Relaxed surfaces of LaCoB4 (Pbam)

Miller indices refer to the conventional cell with roughly a = 6.0 Å, b = 11.5 Å, c = 3.7 Å. A slab's termination, or an adsorbate's site, needn't be the most stable one. Unless it was free, the lattice is the bulk crystal's, which may come from another functional.

A (001) slab (48 B, 12 Co and 12 La atoms, net moment 12.6 μB), relaxed in r2SCAN with the first 24 atoms held:
72
Lattice="6.0848 0 0 0 11.8092 0 0 0 24.5921" pbc="T T F"
B 5.186 0.399 11.401
B 2.376 0.519 11.401
B 4.703 2.113 11.401
B 2.928 2.167 11.401
B 5.971 3.738 11.401
B 1.661 3.792 11.401
B 5.418 5.385 11.401
B 2.143 5.505 11.401
B 3.941 6.304 11.401
B 0.667 6.424 11.401
B 4.424 8.017 11.401
B 0.114 8.071 11.401
B 3.157 9.643 11.401
B 1.382 9.696 11.401
B 3.709 11.29 11.401
B 0.899 11.41 11.401
Co 3.841 1.023 13.191
La 0.759 1.789 13.191
La 3.801 4.116 13.191
Co 0.799 4.881 13.191
Co 5.286 6.928 13.191
La 2.283 7.693 13.191
La 5.326 10.021 13.191
Co 2.243 10.786 13.191
B 0.994 4.657 7.619
B 5.097 7.161 7.621
B 3.587 1.381 7.736
B 2.508 10.435 7.736
B 2.307 0.366 7.819
B 4.972 2.203 7.776
B 5.787 3.706 7.82
B 2.226 5.695 7.776
B 3.865 6.123 7.779
B 0.307 8.11 7.815
B 1.123 9.613 7.78
B 3.79 11.45 7.8
B 5.221 0.5 7.954
B 5.417 5.388 8.01
B 0.674 6.428 8.008
B 0.874 11.314 7.96
La 3.64 3.992 9.429
La 2.445 7.818 9.434
La 0.849 1.841 9.49
La 5.235 9.969 9.484
Co 3.879 0.951 9.804
Co 0.741 4.942 9.792
Co 5.344 6.867 9.792
Co 2.206 10.857 9.806
B 2.364 0.541 14.929
B 5.406 5.364 14.927
B 0.679 6.445 14.93
B 3.721 11.268 14.927
B 5.232 0.375 15.004
B 4.734 2.15 15.035
B 2.899 2.229 15.036
B 5.94 3.676 15.035
B 1.693 3.757 15.036
B 2.192 5.529 15.004
B 3.894 6.28 15.005
B 0.145 8.135 15.035
B 4.393 8.053 15.035
B 3.186 9.582 15.035
B 1.349 9.661 15.036
B 0.85 11.435 15.003
Co 3.785 0.938 16.503
Co 0.742 4.966 16.503
Co 5.342 6.843 16.503
Co 2.3 10.87 16.503
La 0.764 1.759 16.913
La 3.808 4.15 16.912
La 2.279 7.661 16.916
La 5.32 10.053 16.91

A (011) slab (64 B, 16 Co and 16 La atoms, net moment 16.1 μB), relaxed in r2SCAN:
96
Lattice="6.0848 0 0 0 12.3402 0 0 0 29.1153" pbc="T T F"
B 4.78 0.048 7.949
La 2.303 7.434 8.143
B 3.297 11.619 8.161
B 3.436 0.961 8.315
B 4.886 1.682 8.261
Co 5.25 6.522 8.378
La 5.353 9.726 8.702
B 5.8 3.034 8.789
B 1.052 3.964 8.879
B 5.399 4.602 9.323
B 2.222 4.978 9.393
Co 2.385 10.282 9.39
La 0.887 0.657 9.605
B 3.89 5.545 9.597
B 0.652 5.649 9.654
B 0.142 7.316 10.048
B 4.38 7.251 10.101
Co 3.846 12.116 10.054
La 3.643 2.883 10.383
B 3.207 8.635 10.506
B 1.368 8.721 10.475
Co 0.717 3.645 10.969
B 3.763 10.228 11.046
B 0.902 10.383 11.038
B 5.274 11.101 11.27
Co 5.237 5.612 11.445
B 2.397 11.246 11.362
La 2.265 6.335 11.716
B 2.934 0.511 11.814
B 4.771 0.481 11.753
B 5.944 1.964 12.129
B 1.652 2.035 12.212
La 5.351 8.532 12.352
B 5.387 3.556 12.62
Co 2.257 9.266 12.556
B 2.123 3.684 12.713
B 3.925 4.448 12.916
B 0.639 4.547 13.011
Co 3.865 11.235 13.156
La 0.771 11.987 13.351
B 0.089 6.126 13.489
B 4.413 6.083 13.476
La 3.809 1.887 14.027
B 1.385 7.723 13.976
B 3.149 7.669 13.955
Co 0.798 2.597 14.242
B 3.71 9.247 14.407
B 0.905 9.359 14.449
B 5.18 10.126 14.666
B 2.375 10.238 14.708
Co 5.287 4.548 14.874
La 2.276 5.258 15.088
B 4.7 11.762 15.14
B 2.935 11.816 15.161
B 5.996 1.019 15.627
B 1.671 1.061 15.639
La 5.314 7.498 15.764
Co 2.219 8.25 15.959
B 5.445 2.598 16.104
B 2.16 2.697 16.199
B 3.962 3.461 16.402
B 0.698 3.589 16.495
Co 3.827 10.219 16.559
La 0.734 10.953 16.763
B 4.433 5.109 16.903
B 0.14 5.181 16.987
B 3.151 6.634 17.301
La 3.82 0.81 17.4
B 1.313 6.664 17.362
Co 0.847 1.532 17.67
B 3.687 8.239 17.753
B 0.811 8.384 17.845
Co 5.367 3.5 18.147
B 5.182 9.102 18.077
B 2.321 9.257 18.07
B 4.717 10.764 18.641
B 2.878 10.851 18.609
La 2.442 4.261 18.732
B 1.705 12.234 19.014
Co 2.239 7.369 19.061
B 5.943 12.169 19.068
B 5.433 1.496 19.461
B 2.195 1.599 19.518
La 5.198 6.488 19.511
B 3.863 2.166 19.722
Co 3.7 9.203 19.725
B 0.686 2.543 19.792
B 5.033 3.181 20.236
B 0.285 4.111 20.327
La 0.732 9.759 20.413
Co 0.835 0.623 20.738
B 2.649 6.184 20.8
B 1.199 5.463 20.855
B 2.788 7.866 20.954
La 3.781 12.051 20.972
B 1.305 7.096 21.166

A (021) slab (64 B, 16 Co and 16 La atoms, net moment 19.7 μB), relaxed in r2SCAN:
96
Lattice="6.0848 0 0 0 13.8112 0 0 0 27.4731" pbc="T T F"
B 5.993 5.909 8.044
B 4.519 6.633 7.973
B 3.135 12.815 8.044
B 4.608 13.539 7.973
La 3.852 3.806 8.1
La 5.275 10.711 8.1
B 3.306 0.631 8.644
B 5.821 7.537 8.644
B 4.893 1.152 8.71
B 4.234 8.057 8.71
Co 0.676 4.224 8.89
Co 2.366 11.13 8.89
B 5.903 2.32 9.452
B 3.225 9.226 9.452
B 1.525 2.517 9.639
B 1.517 9.422 9.639
La 2.183 6.661 9.795
La 0.859 13.566 9.795
Co 5.29 5.798 9.96
Co 3.837 12.703 9.96
B 5.36 3.684 10.441
B 3.767 10.589 10.441
B 2.184 3.883 10.464
B 0.858 10.789 10.464
B 3.862 4.487 10.863
B 5.265 11.393 10.863
B 0.647 4.573 11.023
B 2.396 11.478 11.023
La 3.758 1.673 11.229
La 5.369 8.579 11.229
Co 0.778 2.308 11.673
Co 2.264 9.214 11.673
B 4.352 5.945 11.825
B 4.775 12.851 11.825
B 0.116 5.99 11.871
B 2.926 12.896 11.871
B 1.669 0.438 12.629
B 5.973 0.379 12.581
B 1.374 7.343 12.629
B 3.154 7.285 12.581
Co 5.271 4.062 12.761
Co 3.856 10.967 12.761
La 2.266 4.709 13.133
La 0.776 11.615 13.133
B 5.424 1.821 13.424
B 3.704 8.726 13.424
B 2.131 1.918 13.543
B 0.911 8.824 13.543
B 3.953 2.609 13.93
B 5.174 9.515 13.93
B 0.661 2.706 14.049
B 2.381 9.612 14.049
La 5.308 6.723 14.34
La 3.819 13.629 14.34
Co 0.814 0.465 14.712
Co 2.229 7.371 14.712
B 4.416 4.089 14.844
B 4.711 10.995 14.844
B 0.111 4.148 14.892
B 2.931 11.053 14.892
B 3.159 5.442 15.602
B 1.309 5.488 15.648
B 5.969 12.348 15.602
B 1.733 12.393 15.648
Co 5.307 2.219 15.8
Co 3.821 9.124 15.8
La 2.327 2.854 16.244
La 0.715 9.759 16.244
B 3.689 6.86 16.45
B 5.438 13.765 16.45
B 2.223 0.04 16.61
B 0.82 6.945 16.61
B 3.9 0.644 17.009
B 0.725 0.843 17.032
B 5.227 7.549 17.009
B 2.317 7.749 17.032
Co 2.248 5.635 17.513
Co 0.795 12.541 17.513
La 5.226 4.772 17.678
La 3.901 11.677 17.678
B 4.56 2.01 17.834
B 4.567 8.916 17.834
B 0.182 2.207 18.021
B 2.86 9.112 18.021
Co 5.409 0.303 18.584
Co 3.719 7.208 18.584
B 1.192 3.375 18.763
B 2.779 3.896 18.829
B 1.851 10.281 18.763
B 0.264 10.801 18.829
La 2.233 0.722 19.373
B 2.95 5.523 19.429
La 0.809 7.627 19.373
B 0.092 12.429 19.429
B 1.477 4.8 19.5
B 1.565 11.705 19.5

A (211) slab (80 B, 20 Co and 20 La atoms, net moment 21.9 μB), relaxed in r2SCAN:
120
Lattice="9.3976 0 0 2.7289 12.0347 0 0 0 26.0098" pbc="T T F"
La 7.425 1.082 8.036
La 10.871 7.216 8.048
B 4.719 1.548 8.101
B 8.311 5.989 8.11
B 7.638 11.979 8.104
B 8.126 7.621 8.158
Co 2.945 0.535 8.33
La 2.708 3.539 8.433
Co 6.386 6.509 8.381
B 3.377 9.116 8.443
La 6.249 9.593 8.352
B 9.231 3.277 8.455
B 4.37 6.004 8.502
B 0.942 0.266 8.602
B 5.205 4.616 8.716
B 0.563 1.815 8.773
B 9.465 4.879 8.789
B 4.2 7.627 8.786
B 3.582 10.689 8.784
B 5.425 2.959 8.907
Co 7.339 4.237 8.943
B 8.696 10.785 8.913
B 8.912 9.017 8.986
Co 10.911 10.055 9.02
B 1.76 1.283 10.041
B 4.708 11.498 10.037
B 5.403 7.334 10.097
B 1.251 5.426 10.179
B 5.688 5.544 10.171
B 9.684 11.512 10.198
Co 9.185 0.012 10.392
B 6.505 2.78 10.355
Co 3.403 6.076 10.369
B 10.082 8.698 10.388
La 4.548 0.774 10.632
La 8.163 6.757 10.674
B 7.28 1.045 10.936
Co 4.518 3.802 11.042
B 10.873 7.034 10.951
La 3.471 9.076 11.045
Co 8.147 9.809 11.011
La 9.189 3.079 11.063
B 2.224 4.303 11.086
B 6.676 4.405 11.142
B 10.407 10.277 11.135
B 2.541 2.605 11.183
B 6.177 8.684 11.237
B 5.908 10.414 11.211
B 8.355 0.677 12.327
B 2.614 6.786 12.32
B 3.02 5.101 12.378
B 11.395 10.963 12.404
B 3.603 2.503 12.596
Co 10.099 5.564 12.628
B 7.284 8.487 12.605
B 6.823 11.026 12.567
B 7.81 4.873 12.683
Co 9.171 11.534 12.658
La 1.739 0.339 12.758
La 5.427 6.365 12.778
La 6.393 2.543 13.232
B 4.009 4.035 13.327
La 10.08 8.569 13.252
B 4.535 0.421 13.405
Co 1.721 3.343 13.382
B 8.216 6.405 13.414
Co 5.377 9.409 13.351
B 7.726 9.916 13.443
B 8.8 3.807 13.631
B 3.153 9.979 13.606
B 9.205 2.122 13.69
B 3.464 8.231 13.683
B 5.642 0.224 14.772
B 9.278 6.303 14.827
B 8.64 10.528 14.799
B 5.144 4.503 14.868
B 9.596 4.605 14.924
La 2.631 5.829 14.947
B 4.142 10.666 14.875
Co 7.302 5.106 14.968
Co 6.401 11.134 14.999
La 11.077 11.867 14.965
B 0.947 1.874 15.059
B 4.54 7.863 15.074
La 3.656 2.151 15.336
La 7.272 8.134 15.378
B 1.738 0.21 15.622
Co 8.417 2.832 15.64
Co 2.634 8.896 15.618
B 5.315 6.128 15.655
B 6.132 3.364 15.839
B 1.171 3.482 15.831
B 4.865 9.43 15.812
B 6.417 1.574 15.913
B 10.06 7.625 15.969
B 9.841 9.445 15.973
Co 3.638 10.888 16.99
B 5.637 11.926 17.024
Co 4.48 4.671 17.067
B 6.395 5.949 17.103
B 5.853 10.158 17.097
B 7.62 1.281 17.224
B 2.354 4.029 17.221
B 1.859 7.093 17.237
B 10.966 10.254 17.226
B 6.614 4.292 17.293
B 10.878 8.642 17.408
B 7.449 2.904 17.508
Co 5.433 2.399 17.629
La 9.111 5.369 17.577
B 2.589 5.631 17.555
B 11.172 11.826 17.567
Co 8.874 8.373 17.68
La 8.299 11.35 17.658
B 3.693 1.287 17.852
B 3.508 2.919 17.9
B 7.1 7.36 17.909
B 6.911 8.964 17.906
La 0.948 1.692 17.962
La 4.395 7.826 17.974

A (101) slab (64 B, 16 Co and 16 La atoms, net moment 18.2 μB), relaxed in r2SCAN:
96
Lattice="7.0602 0 0 0 11.8092 0 0 0 28.6155" pbc="T T F"
B 6.743 11.375 8.011
B 0.921 10.36 8.307
La 4.562 10.029 8.37
B 1.01 0.354 8.535
Co 4.357 6.888 8.818
B 2.23 1.309 9.061
La 5.884 1.807 9.084
B 1.995 9.582 9.224
B 2.214 11.293 9.405
Co 5.616 4.954 9.568
B 2.615 6.487 9.62
B 2.895 8.162 9.739
La 0.159 7.705 9.784
B 3.287 2.156 9.957
B 3.583 0.432 10.079
B 3.686 5.342 10.22
Co 0.126 10.804 10.231
B 4.156 3.676 10.443
La 1.425 4.073 10.54
B 4.499 8.167 10.543
B 5.121 11.416 10.829
B 4.865 6.457 10.884
Co 1.518 0.966 11.018
B 5.526 9.677 11.081
B 5.776 3.767 11.281
B 6.397 0.536 11.579
B 6.192 5.539 11.56
Co 2.731 6.963 11.645
La 2.82 10.043 11.722
B 6.864 2.192 11.839
B 0.016 9.613 12.017
La 4.129 1.756 12.442
Co 4.093 4.868 12.389
B 0.63 6.292 12.365
B 0.447 11.285 12.372
B 1.05 8.023 12.606
B 1.339 2.147 12.803
B 1.722 0.407 13.14
B 1.926 5.366 13.065
La 5.401 7.731 13.154
Co 5.389 10.782 13.17
B 2.384 3.717 13.36
B 2.552 8.034 13.578
B 3.067 6.408 13.816
La 6.714 4.111 13.885
Co 6.759 1.022 13.972
B 3.296 11.424 14.081
B 3.901 3.835 14.308
B 3.76 9.739 14.308
B 4.366 5.519 14.535
Co 0.903 6.926 14.644
La 0.948 10.016 14.731
B 4.595 0.504 14.8
B 5.11 2.129 15.038
B 5.278 9.622 15.256
Co 2.272 4.877 15.445
La 2.261 1.826 15.461
B 5.94 6.311 15.476
B 5.736 11.27 15.551
B 6.323 8.052 15.813
B 6.612 2.118 16.009
B 0.155 5.381 16.244
La 3.532 7.661 16.173
Co 3.569 10.772 16.227
B 7.032 0.388 16.251
B 0.585 3.708 16.599
B 0.797 8.097 16.777
La 4.842 4.139 16.894
Co 4.931 1.059 16.97
B 1.265 6.441 17.036
B 1.47 11.443 17.055
B 1.885 9.671 17.334
B 2.136 3.772 17.534
Co 6.144 6.87 17.597
B 2.797 0.552 17.731
B 2.541 5.512 17.786
B 3.162 2.262 18.073
La 6.237 9.977 18.075
B 3.506 9.581 18.172
Co 0.475 4.899 18.384
B 3.976 11.246 18.395
B 4.079 6.336 18.536
B 4.375 8.061 18.658
La 0.442 1.8 18.831
B 4.767 2.257 18.877
B 5.047 0.583 18.996
Co 2.046 10.858 19.047
B 5.447 5.388 19.211
B 5.667 3.677 19.392
La 1.778 7.712 19.532
B 5.432 7.213 19.554
Co 3.305 0.984 19.798
B 6.652 6.258 20.08
La 3.099 4.124 20.245
B 6.741 4.455 20.308
B 0.919 5.47 20.605

A (121) slab (64 B, 16 Co and 16 La atoms, net moment 15.3 μB), relaxed in r2SCAN:
96
Lattice="7.0602 0 0 -3.4279 13.325 0 0 0 27.2956" pbc="T T F"
B 0.543 7.337 8.005
B 1.994 6.601 8.185
La 4.673 7.687 8.227
La 0.125 4.664 8.42
B 0.137 8.799 8.529
B 2.98 5.342 8.551
B 1.824 8.25 8.631
B 4.747 3.305 8.95
B 6.044 2.316 9.239
B 4.456 4.995 9.242
Co 2.945 9.694 9.459
Co 4.228 1.491 9.691
Co 2.792 3.531 9.721
B 1.097 9.469 9.713
B 0.593 2.517 10.041
B 1.943 1.511 10.084
B 2.786 0.124 10.228
Co 0.023 7.544 10.228
La 3.377 13.214 10.179
B -1.526 6.088 10.454
La -1.104 10.577 10.465
B 1.636 10.916 10.605
B 0.713 12.636 10.736
B 3.818 8.894 10.847
B 1.067 3.965 11.058
La 2.741 6.304 11.069
B -1.959 7.74 11.115
B 0.01 5.624 11.238
B 3.033 1.895 11.433
B 3.224 10.533 11.351
La 5.388 3.473 11.53
B 4.43 0.766 11.71
Co 1.489 9.093 11.806
B 2.572 3.542 11.935
B -0.664 8.258 12.164
B 0.441 6.966 12.321
Co -1.135 13.179 12.273
Co 0.906 2.05 12.358
B -2.809 11.654 12.497
B 5.944 1.086 12.835
Co 5.358 6.189 12.815
B -3.255 13.263 13.024
B -0.197 9.591 13.151
La 1.497 11.808 13.206
B 3.699 4.714 13.307
B 1.74 7.447 13.427
B -1.292 11.295 13.351
La 4.119 9.02 13.494
La 0.921 4.764 13.801
B 6.332 2.49 13.944
B 3.3 6.338 13.869
B 1.341 9.07 13.989
La 3.543 1.976 14.09
B 5.236 4.193 14.144
B 1.234 0.521 14.271
Co -0.318 7.595 14.481
B -0.904 12.698 14.461
B 0.789 2.13 14.798
Co -2.926 11.734 14.938
Co 6.174 0.605 15.023
B 4.598 6.819 14.974
B -1.357 5.527 15.132
B 2.467 10.243 15.361
Co 3.551 4.692 15.49
B 0.61 13.018 15.586
La -0.349 10.312 15.765
B 1.816 3.252 15.945
B 2.007 11.889 15.862
B -2.031 8.16 16.058
B -0.062 6.045 16.181
La 2.299 7.48 16.226
B 3.973 9.819 16.238
B 1.221 4.89 16.448
B 4.326 1.148 16.56
B 3.404 2.868 16.691
La 6.143 3.208 16.83
B -0.494 7.696 16.841
B 5.682 0.336 17.068
La 1.663 0.571 17.117
Co 5.017 6.24 17.067
B 3.097 12.273 17.212
B -2.614 11.268 17.255
B 3.943 4.315 17.583
Co 2.248 10.253 17.574
Co 0.811 12.293 17.605
Co 2.094 4.09 17.837
B 0.584 8.789 18.054
B -1.004 11.468 18.056
B 0.293 10.479 18.346
B 3.215 5.534 18.664
B 2.06 8.443 18.745
B 4.903 4.986 18.766
La -2.145 9.12 18.876
La 0.367 6.097 19.068
B 3.046 7.184 19.111
B 4.496 6.448 19.291

A (001) slab (96 B, 24 Co and 24 La atoms, net moment 23.7 μB), relaxed in r2SCAN:
144
Lattice="6.0848 0 0 0 23.6185 0 0 0 26.3825" pbc="T T F"
La 0.806 1.85 7.806
La 3.828 4.188 7.764
La 2.257 7.621 7.764
La 5.279 9.959 7.806
Co 0.761 4.961 8.206
Co 5.324 6.848 8.206
Co 3.891 1.103 8.257
Co 2.194 10.706 8.257
B 4.066 13.029 9.427
B 0.525 16.324 9.399
B 5.56 19.103 9.399
B 2.019 22.399 9.427
B 2.721 13.956 9.501
B 1.909 15.493 9.472
B 5.34 17.359 9.467
B 0.745 18.069 9.467
B 4.175 19.934 9.472
B 3.364 21.472 9.501
B 2.174 17.203 9.63
B 3.911 18.225 9.63
B 5.254 0.504 9.708
B 2.93 2.33 9.669
B 4.782 2.277 9.708
B 5.944 3.701 9.705
B 1.711 3.786 9.686
B 2.202 5.543 9.725
B 3.883 6.266 9.725
B 4.374 8.023 9.686
B 0.14 8.108 9.705
B 1.303 9.532 9.708
B 3.154 9.479 9.669
B 0.831 11.305 9.708
B 5.237 11.911 9.711
B 2.338 12.297 9.67
B 3.746 23.131 9.67
B 0.848 23.517 9.711
B 2.413 0.617 9.767
B 5.405 5.372 9.781
B 0.68 6.437 9.781
B 3.672 11.192 9.767
La 0.611 13.663 11.129
La 3.915 15.848 11.117
La 2.17 19.58 11.117
La 5.474 21.764 11.129
Co 3.892 1.092 11.45
La 0.779 1.862 11.548
Co 0.814 4.901 11.528
Co 5.271 6.908 11.528
La 5.305 9.947 11.548
Co 2.193 10.717 11.45
Co 3.804 12.658 11.524
Co 0.841 16.772 11.458
Co 5.244 18.656 11.458
Co 2.281 22.77 11.524
La 3.8 4.126 11.557
La 2.284 7.683 11.557
B 2.917 13.996 13.044
B 1.7 15.608 13.025
B 2.188 17.342 13.04
B 3.897 18.085 13.04
B 4.385 19.82 13.025
B 3.168 21.432 13.044
B 2.367 12.343 13.089
B 4.689 13.902 13.092
B 5.998 15.565 13.066
B 5.405 17.185 13.08
B 0.679 18.243 13.08
B 0.087 19.862 13.066
B 1.396 21.526 13.092
B 3.718 23.085 13.089
B 5.196 0.382 13.176
B 0.889 11.427 13.176
B 5.196 12.192 13.206
B 0.889 23.236 13.206
B 2.367 0.534 13.293
B 4.689 2.093 13.29
B 2.917 2.187 13.338
B 5.998 3.756 13.317
B 5.405 5.376 13.303
B 2.188 5.533 13.342
B 3.897 6.276 13.342
B 0.679 6.434 13.303
B 0.087 8.053 13.317
B 3.168 9.622 13.338
B 1.396 9.716 13.29
B 3.718 11.276 13.293
B 1.7 3.799 13.357
B 4.385 8.01 13.357
La 0.779 13.672 14.834
La 3.8 15.935 14.826
La 2.284 19.492 14.826
La 5.305 21.756 14.834
Co 3.804 0.848 14.859
Co 0.841 4.963 14.924
Co 5.244 6.847 14.924
Co 2.281 10.961 14.859
Co 3.892 12.901 14.932
Co 0.814 16.71 14.855
Co 5.271 18.718 14.855
Co 2.193 22.527 14.932
La 0.611 1.854 15.254
La 3.915 4.039 15.266
La 2.17 7.77 15.266
La 5.474 9.955 15.254
B 2.413 12.426 16.615
B 5.405 17.181 16.601
B 0.68 18.246 16.601
B 3.672 23.001 16.615
B 5.237 0.102 16.672
B 2.338 0.487 16.713
B 3.746 11.322 16.713
B 0.848 11.708 16.672
B 5.254 12.313 16.674
B 2.93 14.139 16.714
B 4.782 14.086 16.674
B 5.944 15.51 16.678
B 1.711 15.595 16.697
B 2.202 17.353 16.657
B 3.883 18.075 16.657
B 4.374 19.832 16.697
B 0.14 19.918 16.678
B 1.303 21.341 16.674
B 3.154 21.288 16.714
B 0.831 23.114 16.674
B 2.174 5.394 16.752
B 3.911 6.415 16.752
B 2.721 2.146 16.881
B 1.909 3.684 16.91
B 5.34 5.55 16.915
B 0.745 6.259 16.915
B 4.175 8.125 16.91
B 3.364 9.663 16.881
B 4.066 1.219 16.956
B 0.525 4.515 16.983
B 5.56 7.294 16.983
B 2.019 10.59 16.956
Co 3.891 12.912 18.125
Co 2.194 22.515 18.125
Co 0.761 16.77 18.177
Co 5.324 18.658 18.177
La 0.806 13.659 18.576
La 3.828 15.998 18.619
La 2.257 19.43 18.619
La 5.279 21.768 18.576
